Relaxed structures from a DFT study of Si substituting for Ni at the (110) twin boundary in MnP-type NiSi

They can include metastable forms and reference structures, such as a clean host or a free molecule. Learned potentials proposed many of the starting structures, and made any amorphous part.

A periodic cell (Ni71Si73), relaxed in r2SCAN with the first 24 atoms held:
144
Lattice="5.5689 6.1081 0 -5.5689 6.1081 0 0 0 25.0817" pbc="T T T"
Ni -0.311 5.533 0.007
Ni -0.311 11.641 0.007
Si -0.963 3.313 0.412
Si -0.963 9.421 0.412
Si -1.763 7.01 0.972
Si 3.806 7.011 0.972
Ni 0.387 1.621 1.335
Ni -2.457 4.832 1.305
Ni 3.112 4.832 1.305
Ni 0.387 7.729 1.335
Si -4.619 5.471 1.932
Si 0.95 5.47 1.932
Si -1.834 2.417 23.15
Si -1.834 8.524 23.15
Ni -2.398 4.675 23.747
Ni 3.171 4.675 23.747
Ni 0.327 1.778 23.777
Ni 0.327 7.886 23.777
Si 1.022 3.957 24.109
Si 1.022 10.065 24.109
Si -3.747 6.367 24.67
Si 1.822 6.367 24.67
Ni -3.096 8.587 25.075
Ni 2.473 8.587 25.075
Si 1.89 3.083 2.237
Si 1.889 9.192 2.233
Ni -0.344 3.762 2.732
Ni -0.348 9.872 2.727
Ni -3.112 6.901 2.865
Ni 2.457 6.903 2.859
Si -0.904 1.535 3.268
Si -0.904 7.645 3.265
Si -1.843 5.173 3.627
Si 3.717 5.171 3.629
Ni -2.435 2.949 4.189
Ni -5.223 5.925 4.162
Ni 0.349 5.926 4.158
Ni -2.442 9.056 4.192
Si 0.953 9.776 4.629
Si 0.944 3.679 4.652
Si 1.864 7.35 5.082
Si -3.714 7.351 5.085
Ni -0.341 1.98 5.521
Ni -0.337 8.082 5.513
Ni -3.114 5.095 5.563
Ni 2.45 5.097 5.576
Si -0.915 5.81 6.069
Si 4.647 5.822 6.067
Si -1.866 9.478 6.436
Si -1.858 3.373 6.453
Ni 0.351 10.214 6.907
Ni 0.342 4.098 6.968
Ni -2.438 7.211 6.992
Ni 3.132 7.205 7.002
Si 0.927 1.825 7.427
Si 0.934 7.934 7.413
Si -3.708 5.506 7.861
Si 1.871 5.508 7.914
Ni -0.326 6.234 8.329
Ni 2.437 3.254 8.367
Ni 5.239 6.217 8.357
Ni 2.429 9.366 8.355
Si -0.968 10.092 8.771
Si -0.957 4.027 8.885
Si 3.696 7.643 9.245
Si -1.852 7.662 9.255
Ni 0.329 2.308 9.63
Ni 0.332 8.407 9.618
Ni -2.432 5.449 9.808
Ni 3.204 5.386 9.897
Si 0.912 6.126 10.291
Si -4.591 6.2 10.254
Si 1.793 3.734 10.593
Si 1.85 9.832 10.579
Ni -0.341 4.407 11.218
Ni -3.15 7.63 11.218
Ni 2.378 7.637 11.157
Si -0.384 10.62 11.344
Si -1 2.233 11.524
Si -0.979 8.237 11.538
Si -1.837 5.904 12.167
Si 3.604 6.107 12.27
Ni 3.169 3.763 12.439
Ni 0.267 0.582 12.543
Ni -2.487 3.69 12.517
Ni 0.325 6.709 12.57
Si 0.993 2.817 12.952
Si 0.998 8.904 13.025
Si -3.805 5.236 13.559
Si 1.742 5.188 13.567
Ni -0.392 4.501 13.885
Ni -3.137 7.395 13.875
Ni 2.435 7.384 13.902
Ni -0.384 10.619 13.865
Si -0.971 6.769 14.488
Si 4.615 6.763 14.519
Si -1.897 3.043 14.78
Si -1.899 9.154 14.755
Ni 0.345 2.356 15.285
Ni 0.35 8.457 15.294
Ni -2.459 5.319 15.435
Ni 3.108 5.315 15.441
Si 0.893 4.576 15.839
Si 0.902 10.684 15.838
Si 1.836 7.043 16.221
Si -3.728 7.051 16.2
Ni 2.44 3.165 16.743
Ni -0.356 6.297 16.72
Ni 5.217 6.293 16.727
Ni 2.44 9.275 16.752
Si -0.944 2.445 17.206
Si -0.947 8.557 17.201
Si -1.864 4.875 17.652
Si 3.705 4.871 17.655
Ni 0.337 4.147 18.089
Ni -2.452 7.14 18.135
Ni 3.119 7.139 18.144
Ni 0.336 10.254 18.09
Si -4.649 6.42 18.63
Si 0.915 6.418 18.631
Si 1.858 2.751 19.015
Si 1.856 8.858 19.018
Ni -0.34 2.032 19.509
Ni -0.341 8.141 19.508
Ni -3.13 5.02 19.559
Ni 2.438 5.02 19.56
Si -0.931 4.29 20.001
Si -0.931 10.398 20.001
Si -1.845 6.72 20.436
Si 3.725 6.719 20.438
Ni -2.442 2.867 20.923
Ni -5.227 5.997 20.891
Ni 0.341 5.997 20.891
Ni -2.442 8.975 20.922
Si 0.932 2.115 21.451
Si 0.931 8.222 21.452
Si -3.691 4.588 21.813
Si 1.878 4.588 21.813
Ni -0.33 3.847 22.222
Ni -0.331 9.956 22.222
Ni -3.133 6.816 22.353
Ni 2.436 6.816 22.354
Si -0.897 6.137 22.847
Si 4.672 6.138 22.848

A periodic cell (Ni71Si73), relaxed in r2SCAN with the first 24 atoms held:
144
Lattice="5.5689 6.1081 0 -5.5689 6.1081 0 0 0 25.0817" pbc="T T T"
Ni -0.311 5.533 0.007
Ni -0.311 11.641 0.007
Si -0.963 3.313 0.412
Si -0.963 9.421 0.412
Si -1.763 7.01 0.972
Si 3.806 7.011 0.972
Ni 0.387 1.621 1.335
Ni -2.457 4.832 1.305
Ni 3.112 4.832 1.305
Ni 0.387 7.729 1.335
Si -4.619 5.471 1.932
Si 0.95 5.47 1.932
Si -1.834 2.417 23.15
Si -1.834 8.524 23.15
Ni -2.398 4.675 23.747
Ni 3.171 4.675 23.747
Ni 0.327 1.778 23.777
Ni 0.327 7.886 23.777
Si 1.022 3.957 24.109
Si 1.022 10.065 24.109
Si -3.747 6.367 24.67
Si 1.822 6.367 24.67
Ni -3.096 8.587 25.075
Ni 2.473 8.587 25.075
Si 1.89 3.084 2.237
Si 1.888 9.194 2.233
Ni -0.345 3.767 2.732
Ni -0.345 9.874 2.734
Ni -3.114 6.908 2.858
Ni 2.456 6.905 2.858
Si -0.904 1.542 3.266
Si -0.909 7.651 3.265
Si -1.845 5.181 3.626
Si 3.725 5.18 3.625
Ni -2.435 2.957 4.186
Ni -5.22 5.936 4.158
Ni 0.349 5.937 4.154
Ni -2.437 9.066 4.196
Si 0.949 3.688 4.646
Si 0.956 9.795 4.645
Si -3.713 7.363 5.076
Si 1.858 7.364 5.074
Ni -0.337 1.994 5.518
Ni -0.335 8.102 5.514
Ni -3.114 5.115 5.565
Ni 2.453 5.112 5.564
Si -0.916 5.825 6.062
Si 4.649 5.831 6.061
Si -1.857 3.394 6.443
Si -1.849 9.506 6.452
Ni 0.349 10.233 6.946
Ni 0.343 4.115 6.954
Ni -2.429 7.234 6.978
Ni 3.132 7.23 6.985
Si 0.943 1.863 7.423
Si 0.94 7.963 7.413
Si -3.709 5.545 7.875
Si 1.862 5.526 7.869
Ni -0.326 6.243 8.33
Ni 5.232 6.27 8.321
Ni 2.444 9.399 8.349
Ni 2.46 3.272 8.37
Si -0.971 4.042 8.876
Si -0.921 10.154 8.883
Si -1.787 7.701 9.209
Si 3.674 7.674 9.24
Ni 0.312 2.319 9.626
Ni 0.389 8.432 9.613
Ni 3.142 5.443 9.788
Ni -2.456 5.488 9.812
Si -4.74 6.079 10.271
Si 0.903 6.135 10.296
Si 1.803 3.769 10.56
Si 1.851 9.847 10.62
Ni -0.321 4.347 11.209
Ni 2.419 7.576 11.194
Ni -0.347 10.475 11.235
Si -3.154 7.512 11.313
Si -0.996 2.166 11.537
Si -0.853 8.295 11.527
Si 3.719 5.851 12.135
Si -1.728 5.799 12.251
Ni 0.304 0.561 12.534
Ni 3.036 3.531 12.482
Ni -2.466 3.624 12.544
Ni 0.356 6.684 12.57
Si 0.99 8.908 13.026
Si 0.87 2.813 13.073
Si -3.836 5.174 13.535
Si 1.79 5.179 13.54
Ni -3.133 7.363 13.788
Ni -0.396 4.509 13.917
Ni 2.479 7.362 13.862
Ni -0.41 10.589 13.911
Si 4.629 6.726 14.492
Si -0.962 6.76 14.496
Si -1.887 3.008 14.799
Si -1.917 9.122 14.767
Ni 0.343 2.337 15.332
Ni 0.334 8.445 15.302
Ni -2.462 5.305 15.417
Ni 3.114 5.302 15.433
Si 0.917 4.574 15.843
Si 0.9 10.675 15.829
Si -3.719 7.027 16.207
Si 1.848 7.038 16.191
Ni 2.437 3.142 16.748
Ni -0.355 6.284 16.717
Ni 5.22 6.282 16.726
Ni 2.43 9.259 16.753
Si -0.961 2.435 17.223
Si -0.952 8.542 17.213
Si -1.872 4.866 17.644
Si 3.702 4.859 17.65
Ni 0.333 4.133 18.084
Ni -2.451 7.126 18.149
Ni 3.112 7.122 18.141
Ni 0.334 10.245 18.086
Si -4.651 6.408 18.632
Si 0.913 6.406 18.627
Si 1.855 2.742 19.019
Si 1.854 8.848 19.018
Ni -0.343 2.023 19.511
Ni -0.341 8.131 19.511
Ni -3.13 5.012 19.561
Ni 2.438 5.014 19.56
Si -0.931 4.282 19.999
Si -0.931 10.39 19.999
Si -1.845 6.712 20.441
Si 3.723 6.712 20.44
Ni -2.443 2.861 20.923
Ni -5.228 5.99 20.891
Ni 0.34 5.99 20.89
Ni -2.443 8.97 20.923
Si 0.93 2.109 21.453
Si 0.93 8.217 21.452
Si -3.69 4.584 21.814
Si 1.878 4.585 21.813
Ni -0.33 3.844 22.222
Ni -0.33 9.952 22.222
Ni -3.133 6.814 22.355
Ni 2.436 6.814 22.355
Si -0.895 6.136 22.848
Si 4.673 6.136 22.848

A periodic cell (Ni71Si73), relaxed in r2SCAN with the first 24 atoms held:
144
Lattice="5.5689 6.1081 0 -5.5689 6.1081 0 0 0 25.0817" pbc="T T T"
Ni -0.311 5.533 0.007
Ni -0.311 11.641 0.007
Si -0.963 3.313 0.412
Si -0.963 9.421 0.412
Si -1.763 7.01 0.972
Si 3.806 7.011 0.972
Ni 0.387 1.621 1.335
Ni -2.457 4.832 1.305
Ni 3.112 4.832 1.305
Ni 0.387 7.729 1.335
Si -4.619 5.471 1.932
Si 0.95 5.47 1.932
Si -1.834 2.417 23.15
Si -1.834 8.524 23.15
Ni -2.398 4.675 23.747
Ni 3.171 4.675 23.747
Ni 0.327 1.778 23.777
Ni 0.327 7.886 23.777
Si 1.022 3.957 24.109
Si 1.022 10.065 24.109
Si -3.747 6.367 24.67
Si 1.822 6.367 24.67
Ni -3.096 8.587 25.075
Ni 2.473 8.587 25.075
Si 1.886 3.088 2.234
Si 1.883 9.196 2.234
Ni -0.353 3.772 2.726
Ni -0.353 9.881 2.727
Ni -3.117 6.912 2.849
Ni 2.448 6.911 2.861
Si -0.915 1.546 3.259
Si -0.91 7.657 3.265
Si -1.856 5.182 3.626
Si 3.719 5.187 3.628
Ni -2.45 2.958 4.187
Ni -5.23 5.941 4.156
Ni 0.338 5.938 4.16
Ni -2.438 9.074 4.194
Si 0.953 3.691 4.626
Si 0.935 9.795 4.643
Si -3.701 7.357 5.055
Si 1.841 7.368 5.08
Ni -0.353 1.999 5.499
Ni -0.354 8.1 5.519
Ni -3.136 5.117 5.565
Ni 2.452 5.118 5.567
Si -0.945 5.838 6.058
Si 4.648 5.842 6.078
Si -1.886 3.387 6.435
Si -1.853 9.516 6.462
Ni 0.335 4.129 6.887
Ni 0.331 10.235 6.943
Ni -2.447 7.231 7.01
Ni 3.111 7.226 6.987
Si 0.962 1.869 7.329
Si 0.896 7.942 7.432
Si -3.728 5.527 7.883
Si 1.844 5.506 7.881
Ni -0.349 6.22 8.346
Ni 2.447 3.249 8.385
Ni 5.26 6.325 8.394
Ni 2.387 9.375 8.356
Si -1.03 4.035 8.77
Si -0.903 10.121 8.893
Si -1.875 7.63 9.289
Si 3.46 7.568 9.266
Si 0.212 2.23 9.629
Ni 0.321 8.352 9.673
Ni -2.454 5.394 9.82
Ni 3.123 5.36 9.823
Si 0.859 6.018 10.319
Si -4.647 5.997 10.376
Si 1.841 9.745 10.628
Si 1.873 3.652 10.669
Ni -0.315 4.237 11.234
Ni -0.331 10.387 11.247
Ni -3.121 7.479 11.261
Ni 2.346 7.471 11.252
Si -1.082 2.055 11.643
Si -0.984 8.207 11.595
Si -1.782 5.79 12.157
Si 3.747 5.776 12.158
Ni -2.467 3.592 12.547
Ni 0.323 0.523 12.583
Ni 3.115 3.57 12.57
Ni 0.318 6.637 12.597
Si 0.963 2.765 12.952
Si 0.972 8.867 12.988
Si -3.781 5.175 13.543
Si 1.779 5.165 13.552
Ni -0.374 4.47 13.909
Ni -3.112 7.359 13.887
Ni 2.487 7.352 13.867
Ni -0.368 10.573 13.899
Si -0.949 6.724 14.502
Si 4.638 6.716 14.503
Si -1.877 3.005 14.798
Si -1.88 9.112 14.802
Ni 0.356 2.329 15.288
Ni 0.355 8.432 15.297
Ni -2.447 5.295 15.436
Ni 3.127 5.297 15.433
Si 0.913 4.556 15.843
Si 0.914 10.663 15.838
Si -3.713 7.03 16.202
Si 1.864 7.031 16.195
Ni -0.336 6.277 16.727
Ni 5.232 6.277 16.729
Ni 2.449 3.148 16.757
Ni 2.45 9.255 16.757
Si -0.93 2.427 17.208
Si -0.933 8.535 17.212
Si -1.85 4.857 17.653
Si 3.717 4.858 17.653
Ni 0.349 4.131 18.093
Ni -2.44 7.119 18.142
Ni 3.129 7.12 18.14
Ni 0.347 10.238 18.091
Si -4.638 6.404 18.632
Si 0.931 6.403 18.633
Si 1.868 2.734 19.019
Si 1.867 8.842 19.018
Ni -0.331 2.018 19.509
Ni -0.331 8.126 19.509
Ni -3.12 5.007 19.561
Ni 2.45 5.008 19.563
Si -0.92 4.278 20.001
Si -0.92 10.386 20.002
Si -1.838 6.709 20.44
Si 3.731 6.71 20.439
Ni -2.436 2.859 20.923
Ni -5.221 5.989 20.892
Ni 0.348 5.99 20.895
Ni -2.435 8.968 20.924
Si 0.935 2.108 21.453
Si 0.936 8.216 21.452
Si -3.685 4.582 21.813
Si 1.883 4.581 21.814
Ni -0.326 3.842 22.222
Ni -0.326 9.95 22.224
Ni -3.129 6.811 22.354
Ni 2.44 6.812 22.355
Si -0.893 6.135 22.849
Si 4.676 6.135 22.847

A periodic cell (Ni71Si73), relaxed in r2SCAN with the first 24 atoms held:
144
Lattice="5.5689 6.1081 0 -5.5689 6.1081 0 0 0 25.0817" pbc="T T T"
Ni -0.311 5.533 0.007
Ni -0.311 11.641 0.007
Si -0.963 3.313 0.412
Si -0.963 9.421 0.412
Si -1.763 7.01 0.972
Si 3.806 7.011 0.972
Ni 0.387 1.621 1.335
Ni -2.457 4.832 1.305
Ni 3.112 4.832 1.305
Ni 0.387 7.729 1.335
Si -4.619 5.471 1.932
Si 0.95 5.47 1.932
Si -1.834 2.417 23.15
Si -1.834 8.524 23.15
Ni -2.398 4.675 23.747
Ni 3.171 4.675 23.747
Ni 0.327 1.778 23.777
Ni 0.327 7.886 23.777
Si 1.022 3.957 24.109
Si 1.022 10.065 24.109
Si -3.747 6.367 24.67
Si 1.822 6.367 24.67
Ni -3.096 8.587 25.075
Ni 2.473 8.587 25.075
Si 1.886 3.088 2.232
Si 1.884 9.196 2.232
Ni -0.352 3.769 2.725
Ni -0.351 9.879 2.726
Ni -3.118 6.913 2.857
Ni 2.451 6.912 2.856
Si -0.91 1.547 3.267
Si -0.913 7.657 3.266
Si -1.853 5.183 3.62
Si 3.723 5.188 3.62
Ni 0.34 5.941 4.15
Ni -2.444 2.961 4.187
Ni -5.225 5.944 4.16
Ni -2.439 9.075 4.189
Si 0.946 3.686 4.632
Si 0.94 9.798 4.636
Si -3.713 7.371 5.077
Si 1.839 7.373 5.071
Ni -0.336 1.997 5.523
Ni -0.349 8.113 5.52
Ni -3.13 5.114 5.563
Ni 2.444 5.115 5.554
Si -0.937 5.831 6.045
Si 4.641 5.846 6.066
Si -1.872 3.395 6.439
Si -1.867 9.514 6.459
Ni 0.319 4.095 6.927
Ni 0.338 10.241 6.936
Ni -2.434 7.244 6.979
Ni 3.123 7.254 6.965
Si 0.957 1.858 7.435
Si 0.909 7.974 7.432
Si 1.764 5.571 7.768
Si -3.698 5.54 7.869
Ni -0.383 6.248 8.309
Ni 5.249 6.248 8.339
Ni 2.476 3.296 8.393
Ni 2.433 9.386 8.356
Si -0.913 4.017 8.891
Si -0.838 10.105 8.906
Si 3.745 7.739 9.194
Si -1.894 7.654 9.264
Ni 0.335 2.246 9.671
Ni 0.345 8.358 9.688
Ni -2.437 5.398 9.807
Si 3.03 5.403 9.767
Si -4.654 6.049 10.304
Si 0.686 6.074 10.326
Si 1.891 9.745 10.627
Si 1.763 3.638 10.713
Ni 2.462 7.375 11.101
Ni -3.153 7.522 11.202
Ni -0.39 4.27 11.252
Ni -0.244 10.383 11.323
Si -1.025 2.08 11.581
Si -1.004 8.23 11.589
Si -1.832 5.814 12.159
Si 3.787 5.786 12.267
Ni 0.332 0.521 12.542
Ni -2.479 3.564 12.568
Ni 3.094 3.567 12.6
Ni 0.325 6.644 12.562
Si 0.942 2.728 13.016
Si 0.96 8.867 12.999
Si -3.801 5.158 13.539
Si 1.756 5.159 13.539
Ni 2.484 7.342 13.828
Ni -0.38 4.45 13.906
Ni -3.087 7.337 13.852
Ni -0.386 10.565 13.919
Si -0.93 6.701 14.492
Si 4.648 6.731 14.497
Si -1.885 2.987 14.8
Si -1.883 9.086 14.814
Ni 0.356 2.325 15.322
Ni 0.355 8.417 15.304
Ni -2.448 5.284 15.424
Ni 3.126 5.288 15.409
Si 0.917 4.552 15.841
Si 0.916 10.652 15.84
Si -3.702 7.02 16.195
Si 1.869 7.017 16.195
Ni -0.336 6.269 16.726
Ni 5.233 6.269 16.719
Ni 2.447 3.138 16.763
Ni 2.447 9.241 16.757
Si -0.939 2.422 17.225
Si -0.937 8.529 17.217
Si -1.856 4.852 17.647
Si 3.713 4.856 17.643
Ni 0.346 4.127 18.094
Ni -2.442 7.111 18.144
Ni 3.127 7.113 18.148
Ni 0.345 10.234 18.09
Si -4.643 6.401 18.628
Si 0.929 6.401 18.63
Si 1.866 2.728 19.022
Si 1.865 8.839 19.021
Ni -0.332 2.017 19.517
Ni -0.333 8.123 19.511
Ni -3.122 5.004 19.559
Ni 2.449 5.004 19.559
Si -0.924 4.276 20.002
Si -0.922 10.383 20
Si -1.841 6.707 20.44
Si 3.729 6.706 20.441
Ni -2.437 2.858 20.926
Ni -5.222 5.987 20.89
Ni 0.346 5.986 20.891
Ni -2.436 8.965 20.924
Si 0.937 2.107 21.456
Si 0.933 8.214 21.454
Si -3.687 4.581 21.814
Si 1.884 4.581 21.813
Ni -0.326 3.841 22.223
Ni -0.327 9.95 22.223
Ni -3.129 6.81 22.356
Ni 2.439 6.811 22.355
Si -0.892 6.134 22.848
Si 4.676 6.133 22.847

A periodic cell (Ni71Si73), relaxed in r2SCAN with the first 24 atoms held:
144
Lattice="5.5689 6.1081 0 -5.5689 6.1081 0 0 0 25.0817" pbc="T T T"
Ni -0.311 5.533 0.007
Ni -0.311 11.641 0.007
Si -0.963 3.313 0.412
Si -0.963 9.421 0.412
Si -1.763 7.01 0.972
Si 3.806 7.011 0.972
Ni 0.387 1.621 1.335
Ni -2.457 4.832 1.305
Ni 3.112 4.832 1.305
Ni 0.387 7.729 1.335
Si -4.619 5.471 1.932
Si 0.95 5.47 1.932
Si -1.834 2.417 23.15
Si -1.834 8.524 23.15
Ni -2.398 4.675 23.747
Ni 3.171 4.675 23.747
Ni 0.327 1.778 23.777
Ni 0.327 7.886 23.777
Si 1.022 3.957 24.109
Si 1.022 10.065 24.109
Si -3.747 6.367 24.67
Si 1.822 6.367 24.67
Ni -3.096 8.587 25.075
Ni 2.473 8.587 25.075
Si 1.887 3.081 2.235
Si 1.887 9.189 2.234
Ni -0.35 3.758 2.728
Ni -0.349 9.866 2.731
Ni -3.115 6.895 2.857
Ni 2.454 6.895 2.856
Si -0.908 1.528 3.265
Si -0.908 7.636 3.266
Si -1.862 5.157 3.632
Si 3.708 5.157 3.633
Ni -2.45 2.931 4.189
Ni -5.234 5.906 4.157
Ni 0.335 5.907 4.157
Ni -2.45 9.038 4.191
Si 0.931 3.652 4.647
Si 0.93 9.762 4.654
Si -3.724 7.326 5.075
Si 1.85 7.327 5.071
Ni -0.355 1.949 5.517
Ni -0.354 8.057 5.516
Ni -3.132 5.066 5.579
Ni 2.438 5.067 5.576
Si -0.933 5.778 6.062
Si 4.642 5.777 6.069
Si -1.878 3.341 6.454
Si -1.877 9.45 6.453
Ni 0.321 4.056 6.951
Ni -2.46 7.175 6.981
Ni 3.116 7.175 6.983
Ni 0.316 10.16 6.97
Si 0.906 1.783 7.42
Si 0.925 7.889 7.4
Si -3.735 5.474 7.886
Si 1.84 5.469 7.889
Ni -0.351 6.18 8.321
Ni 5.212 6.181 8.341
Ni 2.416 3.208 8.355
Ni 2.42 9.325 8.365
Si -0.958 3.961 8.889
Si -0.975 10.087 8.905
Si -1.906 7.582 9.22
Si 3.652 7.581 9.233
Ni 0.291 2.204 9.626
Ni 0.332 8.358 9.576
Ni -2.463 5.351 9.808
Ni 3.099 5.363 9.838
Si -4.702 6.042 10.324
Si 0.868 6.069 10.302
Si 1.732 3.65 10.544
Si 1.759 9.798 10.621
Ni -0.352 4.324 11.242
Ni -3.143 7.523 11.17
Ni 2.354 7.558 11.161
Ni -0.442 10.409 11.336
Si -0.916 8.148 11.419
Si -1.075 2.17 11.495
Si -1.809 5.867 12.12
Si 3.751 5.99 12.133
Ni 0.309 0.627 12.545
Si 3.131 3.541 12.52
Ni -2.489 3.679 12.533
Ni 0.323 6.715 12.583
Si 0.744 2.828 13
Si 0.941 9.002 12.972
Si -3.747 5.332 13.564
Si 1.811 5.307 13.576
Ni -3.094 7.6 13.839
Ni -0.361 4.602 13.933
Ni 2.464 7.49 13.864
Ni -0.333 10.712 13.956
Si -0.951 6.847 14.489
Si 4.632 6.846 14.492
Si -1.88 3.126 14.793
Si -1.824 9.254 14.897
Ni 0.359 2.449 15.328
Ni 0.366 8.544 15.297
Ni 3.144 5.401 15.449
Ni -2.419 5.424 15.456
Si 0.945 4.663 15.862
Si 0.963 10.783 15.854
Si -3.71 7.134 16.211
Si 1.864 7.127 16.205
Ni -0.329 6.371 16.727
Ni 5.238 6.373 16.73
Ni 2.458 3.235 16.789
Ni 2.459 9.342 16.765
Si -0.94 2.512 17.227
Si -0.911 8.608 17.247
Si -1.836 4.939 17.663
Si 3.738 4.945 17.664
Ni 0.357 4.199 18.102
Ni 0.362 10.315 18.102
Ni -2.435 7.196 18.152
Ni 3.134 7.197 18.155
Si -4.632 6.47 18.637
Si 0.94 6.468 18.634
Si 1.86 2.79 19.038
Si 1.865 8.906 19.027
Ni -0.332 2.071 19.523
Ni -0.327 8.178 19.524
Ni -3.118 5.064 19.567
Ni 2.451 5.059 19.562
Si -0.926 4.323 20.006
Si -0.924 10.43 20.006
Si 3.739 6.748 20.447
Si -1.828 6.751 20.447
Ni -2.432 2.892 20.927
Ni -5.219 6.021 20.894
Ni 0.352 6.021 20.893
Ni -2.431 9.002 20.929
Si 0.943 2.135 21.46
Si 0.944 8.243 21.459
Si -3.692 4.602 21.816
Si 1.876 4.604 21.815
Ni -0.33 3.859 22.224
Ni -0.329 9.967 22.226
Ni -3.132 6.824 22.354
Ni 2.438 6.825 22.354
Si -0.896 6.142 22.849
Si 4.671 6.143 22.849

A slab (Ni71Si73), relaxed in r2SCAN with the first 24 atoms held:
144
Lattice="5.5689 6.1081 0 -5.5689 6.1081 0 0 0 37.12" pbc="T T F"
Si -1.821 2.359 17.306
Si -1.821 8.467 17.306
Ni 0.339 1.717 17.931
Ni -2.386 4.613 17.909
Ni 3.183 4.613 17.909
Ni 0.339 7.825 17.931
Si 1.032 3.9 18.268
Si 1.032 10.008 18.268
Si -3.737 6.305 18.835
Si 1.832 6.305 18.835
Ni -0.304 5.476 19.248
Ni -3.089 8.527 19.225
Ni 2.48 8.527 19.225
Ni -0.304 11.584 19.248
Si -0.96 3.261 19.644
Si -0.96 9.369 19.644
Si -1.754 6.962 20.218
Si 3.815 6.962 20.218
Ni -2.452 4.786 20.535
Ni 3.117 4.786 20.535
Ni 0.395 1.574 20.56
Ni 0.395 7.682 20.56
Si -4.607 5.432 21.175
Si 0.962 5.431 21.175
Si -1.679 5.715 6.49
Si 3.89 5.715 6.491
Ni 0.267 0.666 6.888
Ni -2.466 3.627 6.943
Ni 3.102 3.627 6.943
Ni 0.267 6.774 6.888
Si 0.972 2.783 7.089
Si 0.972 8.891 7.089
Si -3.855 5.218 7.542
Si 1.714 5.219 7.543
Ni -3.097 7.356 8.021
Ni 2.472 7.356 8.021
Ni -0.347 4.448 8.072
Ni -0.347 10.556 8.071
Si -0.967 6.74 8.691
Si 4.602 6.74 8.691
Si -1.86 2.969 8.978
Si -1.86 9.077 8.978
Ni 0.361 2.3 9.463
Ni -2.452 5.244 9.476
Ni 3.117 5.244 9.476
Ni 0.361 8.408 9.463
Si 0.935 4.535 9.973
Si 0.935 10.644 9.973
Si -3.681 6.993 10.336
Si 1.888 6.993 10.336
Ni 2.45 3.13 10.918
Ni -0.332 6.241 10.872
Ni 5.237 6.241 10.872
Ni 2.45 9.238 10.918
Si -0.926 2.394 11.379
Si -0.926 8.502 11.379
Si -1.857 4.844 11.763
Si 3.712 4.844 11.763
Ni 0.348 4.104 12.251
Ni -2.438 7.094 12.316
Ni 3.131 7.094 12.316
Ni 0.348 10.212 12.25
Si -4.627 6.369 12.77
Si 0.942 6.37 12.77
Si 1.856 2.697 13.176
Si 1.857 8.805 13.176
Ni -0.329 1.974 13.664
Ni -3.116 4.958 13.699
Ni 2.453 4.958 13.698
Ni -0.329 8.083 13.665
Si -0.923 4.232 14.151
Si -0.923 10.341 14.15
Si -1.835 6.657 14.596
Si 3.734 6.657 14.596
Ni -5.215 5.937 15.037
Ni 0.354 5.936 15.036
Ni -2.43 2.811 15.075
Ni -2.431 8.919 15.075
Si 0.941 2.056 15.608
Si 0.942 8.164 15.608
Si -3.678 4.532 15.966
Si 1.891 4.533 15.966
Ni -0.319 3.791 16.38
Ni -0.319 9.899 16.378
Ni -3.122 6.759 16.513
Ni 2.447 6.759 16.512
Si -0.886 6.076 16.999
Si 4.683 6.076 17
Si 1.891 3.039 21.463
Si 1.897 9.144 21.464
Ni -0.344 9.835 21.946
Ni -0.342 3.724 21.959
Ni -3.103 6.859 22.111
Ni 2.464 6.86 22.109
Si -0.888 1.493 22.51
Si -0.888 7.603 22.505
Si -1.839 5.129 22.867
Si 3.726 5.129 22.867
Ni -2.428 2.903 23.429
Ni -5.214 5.884 23.417
Ni 0.353 5.885 23.419
Ni -2.434 9.013 23.411
Si 0.962 9.729 23.842
Si 0.957 3.626 23.864
Si -3.699 7.316 24.349
Si 1.858 7.317 24.34
Ni -0.325 1.933 24.769
Ni -3.109 5.058 24.799
Ni 2.448 5.066 24.812
Ni -0.329 8.038 24.757
Si -0.928 5.802 25.333
Si 4.622 5.806 25.307
Si -1.87 9.429 25.643
Si -1.837 3.349 25.681
Ni 0.349 4.083 26.131
Ni 0.353 10.206 26.073
Ni 3.125 7.203 26.243
Ni -2.435 7.184 26.265
Si 0.924 1.841 26.722
Si 0.895 7.937 26.725
Si -3.746 5.491 27.096
Si 1.822 5.51 27.118
Ni 2.438 3.269 27.573
Ni -0.335 6.222 27.642
Ni 5.252 6.233 27.581
Ni 2.431 9.354 27.553
Si -0.968 10.099 27.912
Si -0.958 3.978 28.053
Si -1.805 7.7 28.537
Si 3.755 7.655 28.519
Ni -2.434 5.484 28.935
Ni 0.332 2.298 28.964
Ni 3.187 5.433 28.951
Ni 0.31 8.546 28.992
Si 1.027 6.241 29.545
Si -4.539 6.233 29.558
Si 1.982 9.909 29.808
Si 1.877 3.8 29.876
Ni -0.247 4.549 30.091
Ni 2.396 7.792 30.239
Si -0.523 10.635 30.241
Ni -3.123 7.809 30.266
Si -1.343 2.784 30.733
Si -1.09 8.409 30.96
